Relaxed structures from a DFT study of gaseous InHCl; name: chlorohydridoindium

They can include metastable forms and fragments. An ion may have rearranged or come apart. Learned potentials proposed many of the starting structures.

The neutral form of InHCl (1 Cl, 1 H and 1 In atoms, doublet), relaxed in ωB97X-D3(BJ):
3
pbc="F F F"
In -0.66 -0.203 -0.3
H -0.938 0.79 1.124
Cl 1.598 -0.587 -0.824

The cation of InHCl (1 Cl, 1 H and 1 In atoms, charge +1, singlet), relaxed in ωB97X-D3(BJ):
3
pbc="F F F"
In -0.137 0.073 0.097
H -1.369 0.732 0.97
Cl 1.506 -0.804 -1.067

The anion of InHCl (1 Cl, 1 H and 1 In atoms, charge -1, singlet), relaxed in ωB97X-D3(BJ):
3
pbc="F F F"
In -0.867 0.109 0.538
H -0.023 1.518 -0.381
Cl 0.89 -1.627 -0.157
